Relaxed structures: amorphous Hf71Lu18Zr11 oxide

A learned potential made each cell by melting and quenching, and DFT then relaxed it at 0 K.

A cell of the glass, with its volume free (Hf24Lu6O65Zr4), relaxed in r2SCAN+rVV10:
99
Lattice="10.816 0 0 0 10.816 0 0 0 10.816" pbc="T T T"
O 8.125 5.798 0.204
O 9.211 8.795 0.156
Hf 10.03 4.686 0.383
Hf 0.358 7.632 0.412
Hf 7.207 7.843 0.357
Hf 7.109 1.85 0.643
O 4.144 4.302 0.622
O 5.789 6.374 0.583
Hf 4.783 10.313 0.786
O 4.247 8.367 1.075
O 2.049 1.567 1.189
Hf 2.319 3.566 1.186
O 2.08 6.869 1.184
O 8.517 3.538 1.426
Hf 6.707 4.814 1.478
O 1.08 9.299 1.478
O 8.663 0.961 1.561
O 10.275 6.316 1.606
Zr 10.034 10.308 1.646
O 0.214 3.606 1.885
O 6.077 0.49 1.971
O 6.16 2.981 2.121
O 7.186 8.051 2.317
Hf 2.747 8.426 2.4
O 3.464 10.335 2.466
O 0.045 0.915 2.851
Hf 9.479 2.455 2.937
O 2.485 4.535 3.005
O 9.639 8.95 2.989
Hf 2.119 0.923 3.224
Lu 0.408 5.373 3.25
O 7.009 5.466 3.321
O 3.757 2.1 3.4
Hf 5.822 1.647 3.645
O 1.228 7.559 3.724
Hf 7.573 7.171 4.055
O 7.92 1.696 4.157
O 9.711 4.008 4.177
O 3.742 8.076 4.18
O 1.47 2.291 4.543
O 9.477 6.553 4.611
Hf 10.411 8.557 4.757
Zr 3.026 3.593 4.855
O 5.753 10.784 4.872
O 2.527 10.669 5.047
O 5.279 3.134 5.077
O 1.155 5.167 5.24
Hf 2.383 6.887 5.32
O 10.474 10.479 5.292
O 8.404 8.776 5.384
Hf 4.18 9.703 5.446
Lu 8.353 0.142 5.743
O 3.707 5.439 5.809
O 6.432 7.152 5.939
Hf 10.013 4.763 6.032
O 0.776 7.729 6.309
Lu 0.972 1.086 6.441
O 10.348 2.813 6.493
Hf 6.343 3.225 6.712
O 3.339 8.064 6.698
O 2.496 2.934 6.798
O 7.432 1.6 7.082
O 8.229 4 7.157
Hf 7.824 7.971 7.229
O 9.043 6.265 7.369
Lu 4.78 6.43 7.431
O 4.498 10.18 7.406
O 9.783 0.467 7.651
O 0.553 5.189 7.66
O 7.46 9.859 7.76
O 5.103 2.316 7.941
Hf 9.255 2.371 8.136
O 6.011 4.749 8.089
Hf 0.099 7.104 8.141
O 9.627 8.629 8.115
O 1.751 10.714 8.141
Lu 6.008 0.426 8.541
Zr 1.822 3.838 8.451
Hf 3.056 9.168 8.513
O 0.523 2.244 8.846
O 3.559 5.004 8.857
Hf 7.817 5.236 8.977
O 7.095 7.166 8.96
O 4.291 7.697 9.103
Zr 9.127 10.221 9.256
O 1.455 8.018 9.385
O 9.275 3.873 9.503
O 8.039 1.178 9.629
Hf 4.772 3.418 9.625
O 2.911 2.55 9.794
Hf 1.673 0.894 9.944
O 10.277 6.375 9.889
O 3.312 10.395 10.158
O 6.683 3.701 10.339
O 10.676 0.087 10.447
O 5.346 1.383 10.458
O 6.408 9.606 10.502
O 1.247 4.491 10.559
Lu 3.781 6.451 10.742

A cell of the glass, with its volume free (Hf24Lu6O65Zr4), relaxed in r2SCAN+rVV10:
99
Lattice="10.9443 0 0 0 10.9443 0 0 0 10.9443" pbc="T T T"
O 3.763 8.029 0.24
Lu 4.947 4.225 0.378
O 7.105 0.088 0.522
Zr 8.117 7.131 0.497
O 6.814 5.48 0.563
Hf 0.044 5.623 0.707
Hf 1.8 8.338 0.747
O 6.337 8.326 0.741
Lu 1.826 2.713 0.889
O 6.519 2.63 1.159
O 0.713 9.967 1.41
O 3.944 2.543 1.512
Hf 7.903 3.994 1.73
O 9.144 5.685 1.747
O 0.273 7.424 1.738
O 0.817 4.387 1.968
O 4.282 5.73 2.005
Hf 4.805 7.762 2.031
O 8.535 8.241 2.26
Zr 7.222 9.943 2.253
O 2.848 8.118 2.653
Hf 10.448 9.113 2.84
O 5.29 9.562 2.803
O 1.502 1.957 2.885
O 9.162 10.698 2.865
Zr 5.093 2.239 3.015
O 9.045 2.837 2.962
O 6.399 3.989 3.172
O 6.276 6.879 3.211
O 6.713 0.898 3.526
Lu 0.047 3.48 3.744
Hf 5.041 5.35 3.836
O 3.849 0.906 3.981
Lu 8.288 6.718 3.973
O 1.114 9.699 4.127
Hf 1.739 0.685 4.341
Hf 8.756 1.282 4.255
O 3.991 3.617 4.342
O 9.809 8.2 4.539
O 9.709 5.172 4.592
Hf 2.499 8.093 4.638
O 7.27 9.415 4.559
O 10.737 1.466 4.667
Lu 5.349 10.476 4.801
O 4.081 6.754 5.046
O 1.139 6.921 5.293
O 1.149 4.09 5.557
O 6.172 5.125 5.571
O 3.535 9.494 5.588
O 8.248 2.494 5.877
Hf 8.651 9.066 5.938
O 8.933 0.09 5.985
Hf 2.961 3.367 6.066
Hf 10.877 5.661 6.13
O 7.771 7.185 6.078
O 2.145 1.488 6.187
Hf 7.157 3.854 6.838
O 5.159 0.086 6.851
O 5.27 2.961 6.877
Hf 4.938 6.077 6.949
O 3.227 5.099 7.045
O 10.143 7.575 7.315
O 9.109 5.031 7.375
Zr 9.209 1.225 7.646
O 5.098 7.893 7.646
Hf 3.93 9.594 7.621
O 2.359 8.254 7.7
O 8.09 9.15 7.899
O 10.672 2.638 8.008
O 6.64 5.502 8.027
Hf 8.236 6.872 7.988
O 10.877 0.026 8.079
O 0.759 5.6 8.081
O 2.775 2.963 8.24
Hf 1.417 1.345 8.34
Hf 4.842 1.572 8.261
O 8.063 2.901 8.509
O 3.182 0.306 8.57
Hf 0.772 7.645 8.589
O 6.597 0.697 8.813
Hf 2.434 4.871 9.062
Hf 9.732 4.092 9.151
O 4.239 5.897 9.231
O 5.217 9.558 9.383
O 8.849 0.604 9.612
O 7.163 7.565 9.581
O 5.499 2.789 9.737
Hf 7.33 9.848 9.663
Hf 5.167 7.609 9.79
O 1.014 9.087 9.948
O 9.448 6.105 9.971
O 1.089 1.319 10.315
Hf 7.282 1.924 10.348
O 0.469 4.131 10.26
O 1.445 6.635 10.406
Lu 10.602 10.598 10.487
O 8.968 9.024 10.707
O 2.944 4.17 10.784
O 8.79 3.337 10.899

A cell of the glass, with its volume free (Hf25Lu6O67Zr4), relaxed in r2SCAN+rVV10:
102
Lattice="10.7374 0 0 0 10.7374 0 0 0 10.7374" pbc="T T T"
O 4.872 0.37 0.118
Hf 5.492 4.951 0.086
Hf 2.377 6.325 0.272
Hf 3.745 9.384 0.44
Zr 3.885 1.956 0.873
O 0.252 9.576 1.032
O 0.228 1.649 1.248
Hf 8.514 5.27 1.229
O 6.706 6.326 1.3
O 8.317 9.06 1.277
O 2.548 0.101 1.404
O 4.205 6.043 1.394
Lu 6.787 0.084 1.472
O 5.447 8.813 1.501
O 2.561 8.134 1.637
O 10.138 4.07 1.689
O 5.127 3.712 1.77
O 9.633 6.838 1.943
O 1.823 5.34 1.951
O 7.787 1.761 2.261
O 2.739 2.699 2.407
O 5.043 1.22 2.55
Hf 1.414 9.455 2.688
Zr 5.551 7.223 2.82
O 7.682 4.394 2.87
Hf 3.544 4.576 2.887
Lu 9.851 2.092 2.967
Hf 6.419 2.921 3.184
Hf 8.949 8.695 3.234
Lu 0.239 5.587 3.318
O 10.409 10.338 3.504
O 0.379 7.84 3.632
O 7.495 10.073 3.635
O 7.565 7.275 3.817
Hf 3.299 1.433 3.926
O 2.69 10.242 4.032
O 4.546 5.874 4.096
O 0.958 1.653 4.334
O 4.583 3.185 4.266
O 5.388 8.32 4.429
O 10.117 3.878 4.519
O 2.233 4.583 4.454
O 8.875 1.327 4.883
O 2.64 7.653 5.092
O 4.984 0.572 5.245
O 6.823 2.528 5.206
Hf 7.162 0.268 5.443
O 9.576 8.884 5.442
Lu 3.945 9.323 5.527
Zr 10.53 0.356 5.595
Hf 1.094 3.24 5.665
O 7.276 5.12 5.7
Hf 6.714 7.062 5.702
Hf 0.685 7.877 5.659
O 2.895 2.166 5.765
O 0.811 5.911 5.828
Hf 8.546 3.66 5.911
Hf 3.148 5.851 5.867
Hf 4.933 2.496 6.304
O 7.003 9.128 6.383
O 4.894 6.871 6.588
O 1.256 9.699 6.553
O 10.503 2.152 6.676
O 4.242 4.3 7.038
O 8.932 0.07 7.152
O 9.561 5.006 7.186
O 6.507 1.09 7.312
O 1.685 4.119 7.439
O 7.839 6.971 7.433
Hf 8.785 8.75 7.438
O 10.616 7.667 7.62
O 3.787 9.176 7.641
O 2.427 6.835 7.683
O 7.87 3.271 7.899
O 4.023 1.862 8.047
Zr 0.482 5.654 8.183
Hf 1.782 8.841 8.425
Hf 4.497 7.273 8.512
Hf 8.372 1.422 8.608
Lu 5.162 0.137 8.69
Hf 8.09 5.227 8.715
Hf 3.203 3.594 8.767
O 6.192 6.254 9.281
O 0.123 9.704 9.274
O 8.43 8.992 9.369
O 10.182 1.731 9.588
O 9.888 4.583 9.603
O 3.858 5.536 9.6
O 5.345 8.84 9.56
O 2.591 10.324 9.613
O 1.634 4.676 9.94
O 3.094 7.918 9.913
O 7.242 0.688 9.988
O 0.719 7.112 9.994
O 2.133 2.232 10.244
O 4.659 3.201 10.168
O 8.674 6.627 10.236
Hf 0.923 0.405 10.536
O 7.398 4.267 10.501
Lu 6.944 7.979 10.595
Hf 9.908 8.314 10.617
Hf 0.27 3.294 10.706

A cell of the glass, with its volume free (Hf24Lu6O63Zr3), relaxed in r2SCAN+rVV10:
96
Lattice="10.4516 0 0 0 10.4516 0 0 0 10.4516" pbc="T T T"
O 7.019 5.275 0.2
Lu 1.157 7.526 0.224
Hf 1.53 0.517 0.296
O 4.484 4.531 0.465
O 7.806 2.401 0.609
O 6.574 9.451 0.634
O 5.301 2.06 0.752
O 1.513 5.245 0.968
O 3.305 10.054 1.154
O 9.575 6.708 1.328
Hf 6.377 3.771 1.407
Hf 6.839 0.775 1.515
Hf 4.713 8.647 1.481
O 2.805 7.328 1.579
O 0.662 9.202 1.585
O 5.336 6.738 1.783
O 2.174 1.598 1.946
Hf 9.086 8.837 1.944
O 10.367 2.891 2.248
Hf 10.266 4.974 2.242
Hf 3.498 5.463 2.164
O 8.569 0.308 2.408
O 8.172 4.433 2.649
O 5.595 10.214 2.817
O 6.834 2.224 3.043
O 5.3 4.426 3.001
Hf 3.612 0.366 3.155
O 2.066 4.374 3.161
Hf 1.645 8.322 3.225
O 7.915 7.966 3.39
O 3.665 8.678 3.367
Hf 8.867 2.509 3.547
O 0.495 6.54 3.467
Lu 6.739 6.091 3.584
Hf 1.602 2.526 3.652
O 1.818 10.362 3.936
O 3.345 6.285 4.025
O 10.176 8.976 3.972
O 3.703 2.142 4.063
O 10.314 4.222 4.448
O 0.02 1.711 4.594
Lu 5.646 2.804 4.752
Hf 1.638 5.499 4.947
O 5.733 7.382 4.973
Lu 6.712 9.471 4.999
O 4.39 10.006 5.118
O 8.181 5.841 5.245
O 1.758 7.901 5.217
Hf 9.444 7.526 5.251
O 8.669 0.152 5.383
O 8.064 2.993 5.429
Hf 3.856 7.978 5.366
Hf 0.389 10.397 5.489
O 5.545 4.674 5.752
O 2.238 3.674 5.884
O 6.19 1.022 6.042
O 0.189 6.161 6.294
O 7.971 8.215 6.316
O 2.174 0.824 6.371
Hf 9.211 4.45 6.486
O 2.961 6.228 6.536
Hf 8.018 1.35 6.835
O 0.027 8.782 6.811
Lu 6.686 6.542 6.883
Zr 4.145 0.222 6.992
Zr 3.96 4.469 6.958
O 5.563 8.904 7.117
O 3.077 8.86 7.171
O 4.393 2.414 7.33
O 10.262 1.089 7.386
Hf 1.558 2.275 7.628
Hf 1.624 7.566 7.569
O 0.317 3.905 7.711
O 8.334 5.548 7.887
O 8.363 2.916 8.076
O 5.175 5.468 8.202
O 7.773 0.031 8.379
O 2.897 3.734 8.704
Lu 9.74 9.655 8.707
O 5.161 0.524 8.889
O 0.077 6.606 8.985
Hf 6.258 9.255 8.982
O 2.703 1.084 9.091
O 2.483 6.441 9.141
O 6.909 7.295 9.052
O 1.323 9.167 9.328
Hf 4.265 2.26 9.441
Zr 1.227 4.772 9.473
O 0.955 2.588 9.81
Hf 9.343 2.571 9.799
Hf 8.645 6.353 9.818
Hf 5.293 6.231 9.989
O 4.664 8.156 9.958
O 9.976 0.642 10.318
O 8.936 8.444 10.299
O 9.664 4.506 10.393

A cell of the glass, with its volume free (Hf24Lu6O65Zr4), relaxed in r2SCAN+rVV10:
99
Lattice="10.839 0 0 0 10.839 0 0 0 10.839" pbc="T T T"
Hf 2.528 4.892 0.004
Lu 7.531 9.367 0.103
O 2.311 9.025 0.175
Hf 0.585 2.277 0.309
Zr 5.053 0.848 0.394
O 6.458 2.528 0.474
Hf 4.253 8.394 0.543
O 9.444 3.298 0.768
O 3.315 6.605 0.781
Hf 0.664 10.05 0.812
O 6.369 4.951 0.945
O 6.249 7.856 0.863
O 10.185 0.764 0.972
O 8.756 5.877 1.074
O 9.396 8.643 1.229
Lu 8.183 1.437 1.332
O 1.265 3.89 1.496
O 6.64 0.007 1.6
O 4.151 10.106 1.623
O 4.423 1.83 2.135
O 3.771 4.479 2.057
O 1.601 1.394 2.18
Hf 6.777 6.489 2.163
O 0.575 6.678 2.243
Hf 5.692 3.502 2.283
Lu 10.327 4.833 2.327
O 0.66 9.661 2.805
Lu 2.668 6.337 2.881
O 4.89 7.103 2.908
O 7.461 2.637 2.98
Hf 2.681 3.024 2.97
Lu 10.173 8 3.224
Lu 4.912 0.059 3.452
O 8.277 6.912 3.468
O 6.354 5.018 3.668
O 1.751 4.658 3.933
Hf 1.139 0.43 3.964
O 9.697 3.523 3.995
O 4.438 3.078 4.211
O 9.842 0.561 4.448
O 2.938 10.45 4.441
O 2.872 7.703 4.532
O 5.83 9.207 4.489
O 6.687 0.879 4.575
O 1.591 2.283 4.648
Hf 8.315 2.102 4.822
O 10.329 5.831 4.76
Hf 4.955 7.445 4.871
Zr 8.215 5.565 5.035
Hf 0.427 3.793 5.299
O 0.23 8.503 5.431
Hf 5.384 4.071 5.595
O 7.41 3.715 5.679
O 6.688 6.705 5.762
O 4.256 5.707 5.907
Hf 2.378 9.076 5.926
Hf 6.625 10.26 6.014
O 8.343 8.881 6.118
Hf 9.855 10.174 6.101
O 1.026 10.778 6.117
O 8.164 0.746 6.577
O 9.961 2.802 6.609
Hf 0.116 6.763 6.6
O 4.255 8.39 6.644
O 4.927 0.152 6.69
O 8.939 6.121 6.883
O 0.707 4.859 7.035
O 5.012 3.327 7.335
O 2.047 7.292 7.255
O 2.054 2.22 7.708
Hf 7.53 7.466 7.674
Hf 4.107 6.463 7.838
O 6.493 9.245 7.858
O 10.069 10.651 8.007
O 2.384 9.833 8.066
Hf 1.107 0.611 8.265
O 6.011 6.366 8.296
O 10.583 7.538 8.335
Zr 4.577 9.92 8.338
Hf 10.332 3.932 8.426
Hf 8.657 1.304 8.496
Hf 3.647 2.834 8.666
O 8.242 3.219 8.911
O 3.371 4.976 8.959
O 4.413 1.022 9.233
O 10.459 1.961 9.183
O 3.828 7.934 9.267
Hf 1.64 8.083 9.255
O 9.353 5.338 9.515
O 8.208 7.853 9.541
O 0.948 3.867 9.82
O 7.874 0.486 10.042
O 0.02 9.065 10.074
O 5.383 9.806 10.249
O 1.513 0.659 10.285
O 1.067 6.449 10.284
Zr 9.883 7.173 10.462
O 3.352 2.987 10.668
Hf 7.994 4.313 10.652

A cell of the glass, with its volume free (Hf24Lu6O65Zr4), relaxed in r2SCAN+rVV10:
99
Lattice="10.9855 0 0 0 10.9855 0 0 0 10.9855" pbc="T T T"
O 3.495 3.932 0.011
Hf 0.005 5.72 0.248
O 7.246 8.133 0.234
O 6.951 5.723 0.417
O 9.41 2.593 0.521
O 1.312 0.871 0.586
Hf 10.227 0.782 0.842
O 5.989 3.488 0.837
O 2.489 9.013 0.795
Hf 2.966 6.978 0.915
Hf 8.84 9.074 1.166
Lu 8.051 4.102 1.331
O 10.838 9.555 1.339
O 1.529 5.743 1.547
O 4.631 5.865 1.639
O 3.863 1.631 1.737
O 9.739 5.483 1.774
Hf 4.267 3.496 1.975
Zr 6.306 7.124 1.953
O 8.831 10.89 2.248
O 5.703 8.959 2.391
Hf 2.044 1.482 2.525
O 2.323 3.486 2.736
O 10.928 1.368 2.751
O 8.148 8.057 2.793
Hf 1.22 8.982 2.777
O 2.844 7.59 2.877
O 7.379 5.472 3.057
O 2.421 10.554 3.138
O 0.161 7.207 3.47
Zr 9.237 6.492 3.604
O 5.606 3.309 3.685
Lu 1.195 5.085 3.679
Hf 9.678 0.273 4.039
O 5.76 0.314 4.241
O 10.007 4.72 4.195
O 5.763 7.155 4.22
Hf 6.319 9.369 4.247
O 10.908 9.75 4.192
O 8.494 2.035 4.333
O 3.988 5.279 4.41
O 2.562 1.595 4.631
Hf 5.998 5.14 4.632
Hf 3.612 7.368 4.72
Hf 6.564 1.96 4.809
O 8.194 10.102 4.892
O 2.099 8.803 5.012
O 4.483 9.222 5.16
Hf 2.954 10.622 5.162
O 1.934 6.233 5.341
O 9.221 7.339 5.503
Hf 9.614 3.37 5.568
O 0.824 3.8 5.585
O 7.596 4.064 5.583
Lu 0.425 7.787 5.749
O 10.452 1.451 5.915
Hf 1.558 2.136 6.282
O 6.599 8.692 6.417
Lu 3.313 4.879 6.497
O 1.561 0.102 6.64
O 5.451 4.82 6.554
Zr 8.521 8.916 6.637
O 4.162 0.174 6.774
O 6.263 2.079 6.789
O 3.86 7.202 6.955
O 10.56 9.311 7.12
O 3.179 2.801 7.309
O 9.232 3.814 7.512
Lu 4.887 9.285 7.482
Hf 6.979 3.904 7.65
O 8.652 10.869 7.642
Zr 10.78 0.244 7.774
O 1.013 7.22 7.765
Hf 4.731 1.517 8.139
O 0.705 2.373 8.24
O 8.687 7.912 8.466
O 2.707 5.039 8.553
Hf 2.793 7.108 8.698
O 5.937 0.004 8.845
O 5.261 3.371 8.928
O 6.752 5.522 8.876
O 3.324 9.118 9.049
Lu 10.812 8.273 9.124
O 7.801 2.573 9.17
Hf 7.835 0.583 9.282
Hf 9.917 3.166 9.375
Hf 2.367 3.269 9.429
O 0.742 10.189 9.383
O 9.971 1.124 9.523
O 3.22 1.258 9.537
Hf 8.032 6.712 9.953
O 9.264 5.028 10.127
O 4.178 6.623 10.206
O 0.65 3.979 10.287
O 1.405 7.025 10.324
Hf 5.308 4.834 10.393
Hf 2.414 10.477 10.375
O 8.624 10.539 10.794
O 9.782 7.488 10.923
